Relaxed point defects in MgGeAs2 (I-42d)

Each is one defect in a periodic cell, named by the atoms that it adds and removes. Nearby atoms may have rearranged, and its site needn't be the most stable one. Unless it was free, the lattice is the bulk crystal's, which may come from another functional.

One Mg vacancy (As32Ge16Mg15, net moment 1.8 μB), relaxed in r2SCAN:
63
Lattice="-11.9245 0 0 0 -11.9245 0 17.8868 17.8868 11.0974" pbc="T T T"
Ge -8.964 -8.964 0
Ge -2.961 -8.964 0
Mg -5.962 -5.962 0
Ge -8.964 -2.961 0
Ge -2.961 -2.961 0
Mg -5.962 0 0.006
As -1.551 -1.359 1.185
As 1.551 1.359 1.185
As -7.61 -7.471 1.396
As -1.646 -7.447 1.389
As -4.315 -4.454 1.396
As 1.646 -4.478 1.389
As -7.6 -1.497 1.397
As -4.324 1.497 1.397
Mg -0.008 -2.911 2.678
Ge -2.94 -0.019 2.716
Ge 2.94 0.019 2.716
Mg 0.008 2.911 2.678
Ge 2.972 -5.976 2.779
Ge -2.972 -5.948 2.779
Mg -5.965 -2.979 2.792
Mg -5.96 2.979 2.792
As -1.468 -4.583 4.138
As 1.488 -1.339 4.139
As -1.488 1.339 4.139
As 1.468 4.583 4.138
As 4.467 -4.635 4.166
As -4.447 -1.336 4.154
As 4.447 1.336 4.154
As -4.467 4.635 4.166
Mg 2.975 -2.981 5.537
Ge 0 0 5.53
Ge 5.962 0 5.549
Mg -2.975 2.981 5.537
Ge 0 5.962 5.549
Mg 2.981 2.987 5.561
Ge 5.962 5.962 5.567
Mg 8.943 8.937 5.561
As 1.327 1.495 6.931
As 7.299 1.516 6.944
As 4.626 10.409 6.944
As 10.597 10.43 6.931
As 4.623 4.474 6.959
As 10.545 4.494 6.959
As 1.38 7.431 6.959
As 7.302 7.45 6.959
Ge 11.911 2.99 8.318
Ge 11.938 8.935 8.318
Mg 2.984 11.927 8.305
Mg 8.941 11.922 8.305
Ge 5.981 3.022 8.381
Mg 3.051 5.97 8.419
Mg 8.873 5.954 8.419
Ge 5.943 8.903 8.381
As 13.409 4.316 9.708
As 10.44 7.608 9.708
As 7.459 10.287 9.701
As 13.433 10.277 9.702
As 4.466 13.562 9.701
As 10.416 13.572 9.702
As 7.321 4.411 9.912
As 4.603 7.514 9.912
Mg 5.962 11.925 11.092
